Relaxed surfaces of Sn2Sb2Te5 (P-3m1)

Miller indices refer to the conventional cell with roughly a = 4.4 Å, c = 17.3 Å. A slab's termination, or an adsorbate's site, needn't be the most stable one. Unless it was free, the lattice is the bulk crystal's, which may come from another functional.

A (0001) slab (2 Sb, 2 Sn and 5 Te atoms), relaxed in r2SCAN+rVV10:
9
Lattice="4.3682 0 0 -2.1841 3.7829 0 0 0 28.9817" pbc="T T F"
Te 2.184 1.261 7.153
Sb 0 0 8.771
Te 0 2.522 10.754
Sn 2.184 1.261 12.591
Te 0 0 14.491
Sn 0 2.522 16.391
Te 2.184 1.261 18.227
Sb 0 0 20.211
Te 0 2.522 21.829
